Relaxed point defects in ZnAlGaO4 (Imma)

Each is one defect in a periodic cell, named by the atoms that it adds and removes. Nearby atoms may have rearranged, and its site needn't be the most stable one. Unless it was free, the lattice is the bulk crystal's, which may come from another functional.

One interstitial F atom (Al12FGa12O48Zn12, charge -1), loosely relaxed in r2SCAN:
85
Lattice="0 -5.7605 -8.2197 0 -5.7605 8.2197 -8.7533 -2.8802 -4.1098" pbc="T T T"
O -8.736 -8.537 -10.137
O -7.455 -7.207 -8.301
O -4.185 -7.223 -8.282
O -7.456 -10.074 -8.163
Al -8.736 -8.641 -8.233
Al -8.701 -5.774 -8.222
Al -2.902 -5.785 -8.196
Zn -5.815 -7.212 -7.219
O -8.723 -11.399 -6.322
O -2.901 -8.769 -6.308
O -8.739 -8.744 -6.33
O -8.711 -5.653 -6.305
O -2.902 -5.649 -6.31
Ga -7.281 -10.078 -6.169
Ga -4.376 -4.328 -6.174
Ga -1.428 -4.328 -6.173
O -5.844 -8.757 -6.05
O -5.821 -5.656 -6.027
Zn -8.739 -7.195 -5.13
Zn -2.898 -7.213 -5.128
O -7.148 -10.08 -4.197
O -4.653 -9.99 -4.184
O -7.098 -4.328 -4.191
O -4.549 -4.333 -4.193
O -1.253 -4.334 -4.192
Al -5.821 -11.519 -4.121
Al -5.858 -8.629 -4.133
O -7.098 -7.196 -4.053
O -4.548 -7.188 -4.058
O -1.252 -7.187 -4.058
Al -5.819 -5.762 -4.123
Al -5.857 -2.893 -4.112
O -7.143 -12.962 -4.045
Zn -8.739 -4.331 -3.109
Zn -2.9 -4.305 -3.126
Zn -2.901 -10.023 -3.048
O -5.818 -11.635 -2.22
O -5.832 -8.517 -2.212
O -5.82 -5.869 -2.22
O -5.842 -2.769 -2.195
Ga -7.277 -12.965 -2.073
Ga -7.283 -7.203 -2.062
Ga -4.374 -7.198 -2.077
Ga -1.427 -7.199 -2.079
O -8.726 -11.647 -1.923
O -8.74 -8.535 -1.913
O -2.901 -8.505 -1.913
O -8.711 -5.875 -1.94
O -2.899 -5.872 -1.944
O -2.899 -2.757 -1.934
O -2.899 -11.632 -1.792
Zn -5.8 -10.08 -1.036
Zn -0.005 -10.077 -1.031
Zn -5.816 -4.315 -1.023
O -7.41 -7.2 -0.088
O -4.181 -7.205 -0.105
O -1.625 -7.205 -0.108
Al -2.902 -5.737 -0.059
O -1.617 -1.461 -0.063
Al -8.737 -8.641 -0.01
Al -2.903 -8.64 -0.016
Al -8.696 -5.749 -0.024
O -4.185 -4.3 0.034
O -1.618 -4.3 0.034
Al -2.9 -2.882 -0.012
O -7.413 -10.082 0.063
O -4.179 -10.078 0.073
O -1.626 -10.078 0.075
Zn -5.8 -7.205 1.011
Zn -0.01 -7.206 1.009
O -2.901 -5.661 1.753
O -8.736 -8.75 1.893
O -2.902 -8.781 1.881
Ga -7.282 -10.085 2.037
Ga -4.343 -4.345 2.073
Ga -1.46 -4.348 2.075
O -5.832 -8.767 2.188
O -5.819 -5.649 2.195
Zn -2.908 -7.268 3.026
O -1.147 -4.229 4.035
F -2.9 -5.749 4.078
O -4.647 -7.291 4.161
O -1.157 -7.293 4.16
Ga -4.343 -7.182 6.122
Ga -1.453 -7.183 6.119

One interstitial F atom (Al12FGa12O48Zn12, charge +1), loosely relaxed in r2SCAN:
85
Lattice="0 -5.7605 -8.2197 0 -5.7605 8.2197 -8.7533 -2.8802 -4.1098" pbc="T T T"
Ga -7.26 -7.261 -10.12
O -4.235 -7.186 -8.283
Al -8.752 -11.483 -8.203
O -7.518 -7.127 -8.244
Al -2.993 -5.75 -8.184
O -7.481 -10.023 -8.131
Zn -5.839 -7.161 -7.152
O -8.752 -11.358 -6.306
O -8.75 -8.723 -6.263
O -2.906 -8.725 -6.298
O -3.001 -5.683 -6.269
Ga -7.266 -10.056 -6.152
Ga -4.354 -10.017 -6.171
Ga -1.578 -4.41 -6.099
Ga -4.409 -4.328 -6.149
O -5.826 -8.705 -5.989
O -5.875 -5.626 -5.964
O -0.065 -5.605 -5.908
Zn -8.745 -7.168 -5.07
Zn -2.94 -7.221 -5.063
O -6.825 -12.897 -4.431
O -7.062 -10.049 -4.17
O -4.519 -10.02 -4.16
Al -5.718 -11.44 -4.126
Al -5.824 -8.594 -4.084
Al -5.847 -5.737 -4.064
O -7.106 -4.255 -4.132
O -4.544 -4.321 -4.147
O -1.295 -4.267 -4.138
Al -5.741 -2.893 -4.115
O -7.117 -7.173 -3.991
O -4.566 -7.171 -3.993
O -1.297 -7.17 -4.001
Al -0.041 -5.738 -4.033
Al -0.046 -2.836 -3.948
O -7.995 -12.652 -3.612
Zn -8.718 -9.951 -3.203
Zn -2.905 -10.044 -3.067
Zn -2.933 -4.293 -3.035
O -5.892 -11.647 -2.218
O -5.837 -8.507 -2.169
O -5.835 -5.849 -2.163
O -5.861 -2.741 -2.224
O -0.014 -2.72 -2.111
Ga -4.37 -12.934 -2.045
Ga -7.29 -7.174 -2.011
Ga -4.38 -7.18 -2.012
Ga -1.465 -7.17 -2.021
O -2.938 -11.593 -1.869
O -8.747 -8.521 -1.88
O -2.912 -8.509 -1.858
O -2.915 -5.855 -1.869
O -8.751 -5.841 -1.881
O -2.921 -2.729 -1.875
Zn -0.335 -10.039 -1.142
Zn -5.877 -10.07 -1.001
Zn -5.83 -4.307 -0.982
O -7.476 -7.174 -0.036
O -4.194 -7.178 -0.029
O -1.643 -7.198 -0.03
Al -2.919 -5.735 0.033
Al -2.913 -2.855 0.02
O -1.664 -1.395 -0.029
O -7.501 -10.073 0.117
O -4.264 -10.072 0.102
O -1.771 -10.081 0.144
Al -2.967 -8.625 0.053
O -4.182 -4.28 0.071
O -1.636 -4.297 0.096
Zn -0.011 -1.391 1.05
Zn -5.844 -7.167 1.061
O -2.901 -5.612 1.93
O -2.92 -8.764 1.964
Ga -7.298 -10.028 2.114
Ga -1.449 -4.294 2.078
O -5.794 -8.758 2.201
O -5.762 -5.557 2.166
F -0.135 -8.573 2.378
Zn -2.878 -7.173 3.101
Al -0.001 -5.736 4.137
O -1.271 -4.292 4.068
O -4.483 -7.172 4.211
O -1.288 -7.165 4.243
O -0.012 -5.845 6.044
Ga -1.477 -7.154 6.22

One interstitial F atom (Al12FGa12O48Zn12, charge +3), loosely relaxed in r2SCAN:
85
Lattice="0 -5.7605 -8.2197 0 -5.7605 8.2197 -8.7533 -2.8802 -4.1098" pbc="T T T"
Ga -7.248 -7.268 -10.082
O -4.238 -7.188 -8.282
Al -8.751 -11.477 -8.206
O -7.513 -7.126 -8.223
Al -2.986 -5.765 -8.182
O -7.481 -10.021 -8.128
Zn -5.831 -7.16 -7.144
O -8.752 -8.72 -6.257
O -2.909 -8.72 -6.296
O -2.989 -5.684 -6.271
Ga -7.276 -10.053 -6.151
Ga -4.356 -10.018 -6.171
Ga -1.572 -4.404 -6.076
Ga -4.399 -4.33 -6.146
O -5.829 -8.713 -5.989
O -5.87 -5.617 -5.966
O -0.04 -5.584 -5.931
Zn -2.94 -7.221 -5.061
O -7.061 -10.062 -4.169
O -4.51 -10.014 -4.161
Al -5.698 -11.419 -4.122
Al -5.821 -8.595 -4.082
Al -5.846 -5.746 -4.067
O -7.104 -4.264 -4.127
O -4.53 -4.331 -4.147
O -1.285 -4.264 -4.139
Al -5.726 -2.931 -4.09
O -7.117 -7.181 -3.997
O -4.564 -7.175 -3.993
O -1.296 -7.159 -4.003
Al -0.034 -5.733 -4.032
Al -0.041 -2.835 -3.948
O -7.945 -12.588 -3.66
Zn -8.719 -9.91 -3.206
Zn -2.902 -10.039 -3.066
Zn -2.919 -4.299 -3.033
O -5.912 -11.652 -2.23
O -5.838 -8.511 -2.169
O -0.005 -8.479 -2.199
O -5.835 -5.85 -2.166
O -5.86 -2.74 -2.226
O -0.019 -2.718 -2.108
Ga -4.371 -12.934 -2.035
Ga -7.291 -7.172 -2.011
Ga -4.379 -7.18 -2.011
Ga -1.469 -7.16 -2.019
O -2.942 -11.591 -1.87
O -8.749 -8.51 -1.878
O -2.906 -8.512 -1.854
O -2.917 -5.855 -1.867
O -2.93 -2.731 -1.88
Zn -0.39 -10.033 -1.184
Zn -5.873 -10.066 -0.996
Zn -5.832 -4.312 -0.981
Zn 0 -4.283 -0.958
O -7.476 -7.172 -0.031
O -4.196 -7.179 -0.027
O -1.641 -7.193 -0.025
Al -2.923 -5.733 0.034
Al -2.918 -2.858 0.016
O -1.665 -1.399 -0.024
O -7.495 -10.065 0.123
O -4.247 -10.071 0.102
Al -2.958 -8.609 0.057
O -4.19 -4.283 0.08
O -1.642 -4.297 0.1
O -1.743 -10.089 0.153
Zn -0.012 -1.398 1.049
Zn -5.841 -7.167 1.051
O -2.91 -5.615 1.937
O -2.915 -8.764 1.959
Ga -7.306 -10.034 2.118
Ga -1.454 -4.294 2.08
O -5.8 -8.747 2.22
O -5.773 -5.578 2.189
O -0.001 -2.957 2.23
F -0.09 -8.589 2.351
Zn -2.888 -7.175 3.104
O -6.903 -7.209 3.723
Al -0.003 -5.737 4.135
O -1.27 -4.288 4.067
O -4.528 -7.165 4.205
O -1.292 -7.171 4.235
O -0.025 -5.847 6.046
Ga -1.487 -7.163 6.214

One interstitial F atom (Al12FGa12O48Zn12, atomic moments summing to 1 μB), relaxed in r2SCAN:
85
Lattice="0 -5.7605 -8.2197 0 -5.7605 8.2197 -8.7533 -2.8802 -4.1098" pbc="T T T"
O -8.731 -8.538 -10.138
O -7.451 -7.207 -8.303
O -4.181 -7.213 -8.285
O -7.452 -10.077 -8.16
Al -8.731 -8.641 -8.233
Al -8.703 -5.782 -8.229
Al -2.901 -5.773 -8.191
Zn -5.817 -7.208 -7.216
O -8.722 -11.402 -6.319
O -2.902 -8.768 -6.312
O -8.734 -8.745 -6.328
O -8.723 -5.652 -6.314
O -2.9 -5.638 -6.307
Ga -7.28 -10.076 -6.169
Ga -4.379 -4.328 -6.171
Ga -1.421 -4.329 -6.17
O -5.835 -8.756 -6.041
O -5.825 -5.655 -6.028
Zn -8.751 -12.961 -5.137
Zn -8.738 -7.196 -5.132
Zn -2.899 -7.204 -5.127
O -7.127 -10.08 -4.194
O -4.622 -9.993 -4.179
O -7.104 -4.328 -4.194
O -4.549 -4.333 -4.194
O -1.252 -4.333 -4.193
Al -5.831 -11.521 -4.123
Al -5.852 -8.622 -4.127
O -7.102 -7.197 -4.051
O -4.549 -7.189 -4.056
O -1.251 -7.189 -4.057
Al -5.823 -5.761 -4.123
Al -5.853 -2.902 -4.119
O -7.125 -12.964 -4.049
Zn -2.9 -10.033 -3.056
Zn -8.737 -4.329 -3.107
Zn -2.9 -4.315 -3.123
O -5.809 -11.637 -2.226
O -5.832 -8.52 -2.21
O -5.823 -5.869 -2.218
O -5.834 -2.771 -2.204
Ga -7.276 -12.968 -2.073
Ga -7.282 -7.201 -2.062
Ga -4.377 -7.196 -2.08
Ga -1.422 -7.196 -2.081
O -8.723 -11.645 -1.925
O -8.752 -8.529 -1.911
O -2.9 -8.528 -1.929
O -8.722 -5.876 -1.931
O -2.899 -5.883 -1.944
O -2.904 -2.755 -1.934
O -2.902 -11.618 -1.807
Zn -5.804 -10.082 -1.032
Zn -5.817 -4.318 -1.025
O -7.43 -7.201 -0.086
O -4.18 -7.212 -0.108
O -1.625 -7.211 -0.109
Al -2.902 -5.75 -0.061
O -1.621 -1.453 -0.065
Al -8.727 -8.642 -0.013
Al -2.901 -8.64 -0.015
Al -8.702 -5.742 -0.017
O -4.18 -4.308 0.037
O -1.624 -4.308 0.037
Al -2.902 -2.88 -0.013
O -7.43 -10.083 0.059
O -4.177 -10.071 0.077
O -1.625 -10.071 0.079
Zn -5.807 -7.206 1.006
Zn -0.001 -7.205 1.006
O -2.903 -5.669 1.774
O -8.751 -8.756 1.886
O -2.9 -8.757 1.9
Ga -7.284 -10.087 2.036
Ga -4.356 -4.327 2.048
Ga -1.45 -4.326 2.05
O -5.834 -8.766 2.184
O -5.808 -5.646 2.198
Zn -2.903 -7.252 3.031
O -1.18 -4.232 4.042
F -2.901 -5.756 4.088
O -4.621 -7.29 4.152
O -1.182 -7.291 4.151
Ga -4.358 -7.198 6.144
Ga -1.449 -7.199 6.142

One interstitial F atom (Al12FGa12O48Zn12, charge +2, atomic moments summing to 0.9 μB), loosely relaxed in r2SCAN:
85
Lattice="0 -5.7605 -8.2197 0 -5.7605 8.2197 -8.7533 -2.8802 -4.1098" pbc="T T T"
Ga -7.235 -7.272 -10.064
O -4.239 -7.185 -8.285
Al -8.751 -11.474 -8.21
O -7.51 -7.128 -8.217
Al -2.985 -5.761 -8.181
O -7.477 -10.018 -8.13
Zn -5.826 -7.162 -7.137
O -2.911 -8.722 -6.297
O -2.989 -5.682 -6.273
Ga -4.356 -10.015 -6.17
Ga -7.276 -10.047 -6.149
Ga -1.581 -4.405 -6.079
Ga -4.404 -4.334 -6.149
O -5.833 -8.716 -5.983
O -5.869 -5.621 -5.961
O -0.034 -5.574 -5.939
Zn -8.751 -7.161 -5.064
Zn -2.94 -7.221 -5.061
O -7.068 -10.072 -4.159
O -4.511 -10.006 -4.156
Al -5.682 -11.404 -4.117
Al -5.823 -8.59 -4.077
Al -5.842 -5.751 -4.064
O -7.1 -4.257 -4.126
O -4.521 -4.339 -4.146
O -1.279 -4.261 -4.144
Al -5.707 -2.944 -4.093
O -7.117 -7.18 -3.991
O -4.564 -7.176 -3.991
O -1.292 -7.155 -4.007
Al -0.034 -5.737 -4.029
Al -0.036 -2.831 -3.945
O -7.948 -12.634 -3.68
Zn -8.728 -9.885 -3.206
Zn -2.903 -10.033 -3.07
Zn -2.911 -4.304 -3.029
O -5.919 -11.656 -2.238
O -5.839 -8.51 -2.167
O -0.001 -8.467 -2.201
O -5.834 -5.853 -2.166
O -5.857 -2.741 -2.231
O 0.001 -5.838 -2.146
O -0.016 -2.718 -2.108
Ga -4.366 -12.933 -2.034
Ga -7.291 -7.167 -2.007
Ga -4.378 -7.183 -2.01
Ga -1.469 -7.156 -2.021
Ga -1.482 -1.404 -2.005
O -2.939 -11.59 -1.873
O -8.75 -8.506 -1.872
O -2.901 -8.511 -1.85
O -2.918 -5.856 -1.863
O -2.93 -2.731 -1.88
Zn -0.459 -10.026 -1.242
Zn -5.872 -10.063 -0.995
Zn -5.83 -4.317 -0.983
O -7.478 -7.169 -0.03
O -4.196 -7.178 -0.024
O -1.642 -7.193 -0.023
Al -2.924 -5.733 0.038
Al -2.914 -2.858 0.022
O -1.664 -1.398 -0.031
O -7.496 -10.071 0.118
O -4.248 -10.07 0.104
Al -2.964 -8.613 0.059
O -4.192 -4.284 0.08
O -1.642 -4.299 0.101
O -1.742 -10.082 0.154
Zn -0.014 -1.402 1.049
Zn -5.843 -7.168 1.052
O -2.911 -5.611 1.939
O -2.917 -8.763 1.966
Ga -7.302 -10.035 2.117
Ga -1.455 -4.284 2.084
O -5.801 -8.749 2.223
O -5.781 -5.581 2.207
O -0.001 -2.955 2.231
F -0.071 -8.601 2.337
Zn -2.888 -7.17 3.104
O -6.925 -7.227 3.706
Al 0 -5.735 4.135
O -1.269 -4.286 4.076
O -4.536 -7.166 4.207
O -1.289 -7.175 4.23
O -0.021 -5.85 6.041
